Relaxed structures from a DFT study of a Si dangling bond (backed by two Si and one O) near the interface of Hf0.5Zr0.5O2/SiO2 on Si(001)

They can include metastable forms and reference structures, such as a clean host or a free molecule. Learned potentials proposed many of the starting structures, and made any amorphous part.

A periodic cell (H7Hf34O260Si244Zr32, charge +1), relaxed in HSE06:
577
Lattice="10.8885 10.8885 0 -10.8885 10.8885 0 1.0861 -0.355 38.0228" pbc="T T T"
O -2.564 8.111 0.227
O -8.033 13.611 0.17
O 2.856 13.612 0.172
O -2.563 18.999 0.229
Si -1.422 9.263 0.27
Si -6.856 14.734 0.294
Si 4.033 14.735 0.295
Si -1.421 20.151 0.271
Si 1.596 1.723 0.422
Si 2.011 7.051 0.379
Si -6.778 9.39 0.44
Si 4.111 9.39 0.441
Si 1.596 12.613 0.424
Si 2.012 17.94 0.38
Si -3.68 6.968 0.504
Si -3.679 17.856 0.506
Si -1.708 3.571 0.626
Si -3.38 12.682 0.584
Si 7.509 12.682 0.584
Si -1.708 14.46 0.628
Si 0.247 8.144 1.552
Si -8.058 10.942 1.632
Si 2.83 10.942 1.633
Si 0.248 19.033 1.554
Si 3.028 5.457 1.724
Si -2.405 10.901 1.721
Si 8.484 10.901 1.722
Si -5.215 13.666 1.668
Si 5.674 13.666 1.669
Si 3.028 16.346 1.726
Si -2.575 5.382 1.812
Si -5.25 8.188 1.756
Si 5.639 8.188 1.757
Si -2.575 16.27 1.815
Si 0.104 2.757 1.861
Si 0.104 13.646 1.864
Si -1.099 6.792 3.003
Si -9.359 9.532 3.006
Si 1.528 9.531 3.006
Si -6.616 12.266 2.988
Si 4.273 12.266 2.989
Si -1.097 17.681 3.006
Si 1.561 4.155 3.073
Si -6.546 6.799 3.133
Si 4.342 6.797 3.132
Si -3.853 9.569 3.054
Si 7.036 9.569 3.055
Si 1.561 15.046 3.076
Si -1.104 1.29 3.198
Si -3.964 4.105 3.167
Si -1.106 12.177 3.199
Si -3.965 14.992 3.167
Si -2.539 2.706 4.442
Si 0.214 5.486 4.445
Si -7.976 8.189 4.393
Si -2.481 8.163 4.376
Si 2.911 8.188 4.391
Si -5.258 10.914 4.391
Si 5.631 10.914 4.391
Si -7.96 13.627 4.384
Si -2.542 13.592 4.443
Si 2.929 13.627 4.386
Si -2.481 19.051 4.378
Si -5.246 5.466 4.543
Si -10.632 10.834 4.501
Si 0.255 10.832 4.501
Si -5.247 16.353 4.543
Si 0.215 16.377 4.452
Si -1.156 4.09 5.776
Si 4.25 4.079 5.811
Si -3.831 6.835 5.808
Si 1.567 6.843 5.785
Si -6.603 9.543 5.767
Si -1.153 9.495 5.802
Si 4.284 9.541 5.764
Si -3.909 12.249 5.788
Si -9.283 12.259 5.792
Si 1.603 12.259 5.791
Si 6.982 12.251 5.786
Si -1.159 14.977 5.776
Si 4.252 14.97 5.81
Si -3.832 17.721 5.808
Si 1.571 17.736 5.791
Si -1.151 20.384 5.802
Si 0.212 2.726 7.135
Si 2.908 5.472 7.142
Si -5.227 8.191 7.143
Si 5.66 8.189 7.139
Si -2.527 10.883 7.121
Si 8.362 10.884 7.119
Si -5.254 13.617 7.148
Si 0.209 13.615 7.134
Si 5.637 13.617 7.146
Si 2.912 16.36 7.145
Si -2.497 5.447 7.168
Si 0.207 8.156 7.17
Si -7.937 10.907 7.166
Si 2.95 10.905 7.162
Si -2.499 16.333 7.167
Si 0.207 19.051 7.176
Si -1.172 1.362 8.479
Si -3.888 4.083 8.503
Si 1.558 4.112 8.495
Si -6.59 6.812 8.499
Si -1.148 6.806 8.541
Si 4.294 6.809 8.495
Si -9.316 9.537 8.511
Si -3.865 9.546 8.51
Si 1.568 9.53 8.502
Si 7.025 9.544 8.503
Si -6.578 12.267 8.533
Si -1.177 12.251 8.48
Si 4.309 12.267 8.525
Si -3.892 14.969 8.505
Si 1.553 15.004 8.49
Si -1.146 17.69 8.537
Si 2.95 2.789 9.848
Si 0.168 10.873 9.832
Si 11.052 10.877 9.844
Si 2.942 13.672 9.832
Si -5.237 5.443 9.873
Si 0.207 5.441 9.891
Si 5.647 5.449 9.868
Si -7.939 8.179 9.865
Si -2.52 8.177 9.886
Si 2.955 8.186 9.86
Si 8.363 8.169 9.874
Si -5.196 10.913 9.879
Si 5.688 10.909 9.867
Si -2.542 13.597 9.864
Si 8.343 13.59 9.86
Si 0.205 16.328 9.891
Si 1.566 1.387 11.096
Si 1.556 12.272 11.079
Si -1.203 4.08 11.203
Si -3.899 6.823 11.235
Si 1.585 6.821 11.214
Si 6.988 6.815 11.227
Si -6.534 9.53 11.201
Si 4.354 9.536 11.205
Si -1.206 14.974 11.206
Si 1.58 17.709 11.221
Si 4.317 4.105 11.28
Si -1.189 9.548 11.268
Si 9.704 9.524 11.258
Si -3.865 12.249 11.297
Si 7.019 12.242 11.287
Si 4.298 14.997 11.264
Si -7.925 10.962 12.412
Si 2.965 10.979 12.402
Si 0.171 13.545 12.442
Si 0.149 2.651 12.468
Si -2.564 5.43 12.596
Si 2.984 5.55 12.609
Si -5.213 8.181 12.648
Si 0.243 8.197 12.568
Si 5.684 8.184 12.636
Si 5.646 13.61 12.638
Si -2.555 16.35 12.584
Si 2.956 16.405 12.611
Si 0.213 19.056 12.583
Si 8.316 10.822 12.679
Si -2.556 10.858 12.712
Si -5.21 13.626 12.674
Si 1.611 4.029 13.728
Si 1.526 14.935 13.718
Si -9.228 9.597 13.753
Si 1.673 9.621 13.758
Si -1.198 6.916 13.931
Si -6.605 12.189 13.925
Si -1.104 12.22 13.941
Si 4.268 12.205 13.935
Si 9.764 12.162 13.928
Si -1.163 17.704 13.938
Si -3.878 15.017 14.044
Si 6.95 14.996 14.03
Si -6.649 6.926 14.055
Si 4.264 6.939 14.066
Si -3.899 9.493 14.16
Si 7.004 9.474 14.161
Si -0.175 5.035 14.738
Si 2.644 2.471 15.108
Si 2.62 13.419 15.081
Si 0.042 16.072 15.078
Si 0.552 0.165 15.179
Si -2.283 2.862 15.157
Si -7.62 8.775 15.234
Si 3.285 8.792 15.228
Si 5.104 10.413 15.234
Si 0.559 11.087 15.175
Si -2.168 13.858 15.208
Si -5.064 5.774 15.336
Si 5.855 5.774 15.336
Si -5.803 10.401 15.253
O -1.139 4.032 15.543
Si 8.247 7.846 15.482
Si -2.695 7.875 15.51
O 1.535 1.396 15.61
O 1.561 12.295 15.607
O -1.051 14.975 15.673
O -3.828 6.749 15.775
O 7.065 6.769 15.781
H 0.829 16.698 16.16
O 3.081 3.295 16.425
O 3.047 14.222 16.423
O 8.133 13.035 16.533
O -2.718 13.09 16.538
O 0.328 10.265 16.574
H -5.518 10.84 16.648
H 5.382 10.841 16.634
O 0.319 21.134 16.581
O 5.109 5.425 16.738
O 2.503 8.674 16.693
O 5.097 16.324 16.746
O 2.494 19.548 16.701
O -1.983 8.118 16.965
O -1.968 18.998 16.961
Si 1.307 9.393 17.55
Si 1.294 20.258 17.561
O -0.769 5.949 17.881
O -4.409 14.47 17.899
O 6.466 14.462 17.866
Si 2.594 3.392 17.969
O 1.077 4.017 18.021
Si -3.032 13.629 18.034
Si 7.846 13.634 18.016
Si 2.579 14.286 17.973
O -0.852 16.826 18
Si 5.315 4.67 18.146
O 1.063 14.894 18.085
Si 5.304 15.551 18.144
Si -1.071 7.52 18.188
O 0.352 8.277 18.219
Si -1.097 18.413 18.214
O 0.344 19.147 18.241
O -1.668 3.538 18.405
O -1.667 14.389 18.505
O 3.824 4.224 18.638
Si -0.377 4.532 18.599
O -8.245 12.811 18.599
O 2.653 12.809 18.591
O 3.82 15.108 18.645
O -8.907 10.279 18.704
O 1.988 10.284 18.707
Si -0.39 15.409 18.659
O -3.451 12.432 19.004
O 7.463 12.467 19.032
O -4.944 5.57 19.316
O 5.933 5.592 19.32
O -1.836 7.707 19.624
Si -8.829 11.659 19.556
Si 2.068 11.667 19.556
O -1.871 18.659 19.641
O 0.551 1.256 19.917
O 0.56 12.149 19.926
O -4.243 10.111 20
O 6.639 10.132 20.003
O -0.194 4.771 20.171
O -0.17 15.653 20.228
Si -3.371 11.465 20.286
Si 7.519 11.477 20.299
O -1.776 11.17 20.452
O 9.11 11.164 20.469
Si -4.507 5.22 20.84
Si -4.511 16.123 20.841
O -7.959 11.501 20.895
O 2.938 11.505 20.897
Si -0.514 1.04 21.089
O -3.057 4.581 21.107
Si -0.516 11.931 21.085
O -3.064 15.477 21.109
Si -1.663 8.004 21.222
Si -1.682 18.912 21.24
Hf -4.886 8.83 21.339
Hf 5.997 8.842 21.336
O -4.522 6.697 21.523
O 6.366 6.709 21.528
O -5.6 15.085 21.478
O 5.289 15.077 21.481
O -0.485 8.964 21.566
O -0.497 19.858 21.596
O 3.266 5.789 21.716
O -3.815 12.121 21.68
O 7.073 12.133 21.691
O 3.268 16.675 21.717
Zr -1.15 4.497 21.83
O -0.855 2.438 21.905
O -6.734 8.263 21.924
O 4.154 8.267 21.932
O -0.86 13.322 21.912
Zr -1.166 15.383 21.85
O -3.007 8.59 22.023
O 7.866 8.612 22.047
O -1.538 6.613 22.095
O -1.559 17.511 22.098
O 2.867 3.177 22.209
Si 3.9 4.398 22.245
O 1.564 7.713 22.193
O 2.866 14.064 22.215
Si 3.901 15.285 22.248
O 1.565 18.604 22.196
Si 3.031 7.215 22.423
O 0.109 11.18 22.379
O 11.013 11.188 22.38
Si 3.031 18.102 22.421
O -5.456 10.283 22.626
O 5.422 10.292 22.628
Hf -7.744 11.959 22.813
Hf 3.146 11.958 22.816
Zr 0.694 9.248 23.148
O 0.405 4.809 23.171
O 0.398 15.702 23.186
Zr 0.699 20.137 23.157
O -8.297 9.994 23.311
O 2.582 9.994 23.311
Zr -3.293 6.663 23.362
Zr -3.3 17.559 23.373
Hf -4.301 11.771 23.579
Hf 6.586 11.769 23.586
O -5.997 12.842 23.613
O 4.893 12.846 23.62
O 1.589 1.846 23.754
O 1.584 12.732 23.75
O 3.849 4.625 23.898
O -4.412 5.049 23.869
O 3.849 15.514 23.901
O -4.417 15.94 23.87
Hf -0.451 1.574 23.988
O -2.024 4.896 23.959
Hf -0.454 12.461 23.986
O -2.479 12.899 24.041
O 8.415 12.893 24.044
O -2.03 15.792 23.973
O 3.351 7.233 24.092
O -5 7.64 24.088
O 5.882 7.641 24.102
O 3.355 18.123 24.091
Hf 1.853 3.852 24.221
Zr -6.445 9.227 24.175
Zr 4.44 9.227 24.177
Hf 1.85 14.74 24.221
O 0.583 7.854 24.709
O 0.587 18.742 24.715
Zr -0.458 6.045 24.777
O -2.16 7.466 24.828
O -0.256 10.66 24.796
O 10.637 10.662 24.798
Zr -0.458 16.936 24.786
O -2.159 18.36 24.837
O -4.648 10.188 24.947
O 6.239 10.186 24.949
Hf 5.043 5.952 25.043
Hf 5.047 16.842 25.039
O -7.178 11.238 25.119
O 3.71 11.237 25.117
Zr -3.379 14.536 25.074
Zr 7.514 14.533 25.071
O 0.118 3.093 25.305
O 0.118 13.978 25.307
O 1.391 5.504 25.489
O 1.392 16.392 25.497
O -4.312 12.603 25.573
O 6.579 12.602 25.575
Zr -6.347 13.108 25.777
Zr 4.543 13.111 25.777
O 2.708 3.032 25.944
O 2.708 13.918 25.944
O -5.302 14.936 25.98
O 5.591 14.937 25.977
Hf 2.149 7.34 26.066
O -7.182 8.792 26.081
O 3.702 8.792 26.081
Hf 2.155 18.227 26.068
O -4.181 6.292 26.376
O 6.708 6.289 26.378
O 3.76 6.067 26.568
O -2.262 9.769 26.585
O 8.628 9.772 26.589
O 3.766 16.954 26.566
O -1.094 6.017 26.654
O -1.095 16.905 26.662
Hf -2.579 7.597 26.84
Hf 8.308 7.598 26.846
Hf -0.353 10.461 26.842
Hf 10.537 10.461 26.845
Zr -4.057 10.652 26.82
Zr 6.831 10.652 26.822
O 1.468 0.798 26.925
O 1.271 9.139 26.932
O 1.467 11.686 26.924
O 1.273 20.027 26.934
O -2.897 3.768 26.968
Zr -7.863 10.489 26.973
Zr 3.025 10.49 26.972
O -2.9 14.656 26.972
O -0.944 1.489 27.12
O -0.946 12.376 27.121
Hf 0.932 2.736 27.213
Hf 0.93 13.624 27.213
O -6.177 11.795 27.398
O 4.712 11.794 27.397
O -4.357 8.817 27.628
O 6.531 8.816 27.629
Zr -4.386 4.942 27.948
Zr -4.387 15.83 27.953
O 1.894 6.889 28.106
O -0.922 7.932 28.103
O 1.902 17.78 28.108
O -0.922 18.821 28.108
O -3.612 12.047 28.237
O 7.277 12.048 28.237
O -0.495 3.939 28.264
O -0.496 14.826 28.266
O 2.251 3.778 28.389
O 2.251 14.666 28.389
Hf -2.011 13.412 28.459
Hf 8.879 13.413 28.458
O -5.972 14.563 28.509
O 4.918 14.561 28.503
Zr 3.355 5.489 28.559
O -2.859 6.188 28.601
Zr 3.357 16.376 28.558
O -2.861 17.077 28.606
Hf -0.926 5.88 28.82
Hf -0.929 16.767 28.824
O -5.679 6.414 28.913
O 5.206 6.416 28.913
O 2.772 9.719 28.95
O -0.271 10.344 28.932
O 10.619 10.345 28.933
O -8.116 9.719 28.952
Zr 0.822 8.529 29.053
Zr 0.824 19.416 29.054
Zr -5.279 12.79 29.268
Zr 5.61 12.79 29.267
O 0.916 1.881 29.438
O 0.916 12.768 29.438
Hf -5.106 8.343 29.463
Hf 5.781 8.344 29.465
O -3.59 14.368 29.481
O 7.299 14.369 29.479
O -5.479 10.474 29.699
O 5.407 10.474 29.698
O -7.146 12.402 29.964
O 3.742 12.402 29.963
O 0.182 6.949 30.194
O 0.185 17.835 30.195
Hf 2.359 2.972 30.28
O -1.634 12.771 30.343
O 9.255 12.772 30.341
Hf 2.359 13.86 30.28
O 2.903 5.104 30.444
O 2.906 15.991 30.444
O -3.504 8.221 30.463
O 7.383 8.222 30.464
Hf -7.271 10.373 30.59
Hf 3.615 10.373 30.59
Zr -0.003 11.387 30.659
Zr 10.887 11.387 30.659
O -1.335 4.668 30.828
O -1.335 15.557 30.83
O -6.46 8.49 30.976
O 4.427 8.491 30.977
O 0.9 9.371 30.967
O 0.898 20.259 30.968
O -5.038 13.405 31.331
O 5.85 13.406 31.33
Zr -2.965 14.148 31.487
Zr 7.924 14.149 31.486
O 1.973 0.864 31.679
O 1.064 3.698 31.733
O 1.973 11.753 31.68
O 1.064 14.587 31.732
Si -0.299 4.51 32.045
Si -3.164 8.429 32.025
Si 7.724 8.429 32.025
Si -0.299 15.399 32.047
O 3.51 3.389 32.144
O 3.509 14.276 32.145
O -3.799 4.955 32.177
Hf 0.282 7.874 32.224
O -3.799 15.843 32.179
Hf 0.282 18.762 32.225
O 2.411 7.224 32.341
O -1.704 7.873 32.282
O 2.412 18.112 32.34
O -1.704 18.761 32.282
O -3.409 9.976 32.397
O 7.48 9.977 32.397
O -0.999 11.018 32.373
O 9.89 11.02 32.373
Zr 2.523 5.195 32.55
Si -6.054 13.499 32.602
Si 4.834 13.499 32.602
Zr 2.523 16.083 32.55
O 0.353 5.826 32.699
O -3.07 12.617 32.721
O 7.818 12.617 32.72
O 0.353 16.714 32.701
O -7.66 9.854 32.772
O 3.228 9.854 32.772
O -4.362 7.618 32.856
O 6.527 7.618 32.858
O 4.755 5.977 33.048
Hf -6.814 7.97 33.037
Hf 4.074 7.97 33.037
Si -2.47 11.156 33.016
Si 8.418 11.157 33.016
O -6.62 12.021 32.983
O 4.269 12.021 32.983
O 4.755 16.865 33.047
Si -8.128 11.375 33.071
Si 2.761 11.376 33.072
O -1.094 3.607 33.169
Si -4.489 5.969 33.193
Si 6.4 5.969 33.194
O -1.093 14.495 33.17
O -5.457 14.214 33.94
O 5.431 14.214 33.94
O 0.309 8.721 34.02
O 0.308 19.609 34.021
O 1.937 0.791 34.392
O 1.938 11.681 34.393
O 2.451 5.241 34.506
O 2.452 16.129 34.506
O -3.682 5.858 34.605
O -2.625 10.972 34.637
O 8.264 10.974 34.637
O -3.682 16.747 34.607
Si -0.884 3.447 34.824
Si -0.884 14.335 34.825
O 3.431 7.653 34.901
O 3.432 18.541 34.901
O 0.637 2.889 35.18
O 0.637 13.777 35.181
O -1.611 7.468 35.348
O -2.074 13.401 35.349
O 8.814 13.402 35.349
O -1.61 18.356 35.349
O 3.494 2.539 35.432
O -1.242 4.915 35.388
O 3.495 13.428 35.433
O -1.243 15.802 35.389
Si 1.968 1.951 35.533
Si 2.464 6.494 35.528
Si -0.121 8.15 35.454
Si 1.968 12.84 35.534
Si -5.771 13.691 35.465
Si 5.118 13.691 35.466
Si 2.465 17.382 35.528
Si -0.121 19.037 35.455
Si -2.387 6.067 35.572
O -4.674 12.478 35.61
O 6.215 12.479 35.61
Si -2.387 16.955 35.573
Si -3.064 12.148 35.651
Si 7.824 12.149 35.651
O 0.958 7.009 35.83
O 0.959 17.897 35.829
O -0.079 9.228 36.701
O -5.45 14.689 36.718
O 5.439 14.689 36.718
O -0.078 20.116 36.702
O 1.883 1.255 36.995
O 2.892 5.922 36.99
O 1.883 12.145 36.997
O 2.892 16.81 36.99
O -3.01 6.005 37.071
O -3.009 16.892 37.073
O -2.73 11.696 37.156
O 8.158 11.696 37.156
H -0.143 3.642 37.32
H -5.044 9.609 37.254
H 5.844 9.61 37.256
H -0.142 14.531 37.322
O -6.779 7.907 37.995
O 4.11 7.907 37.995
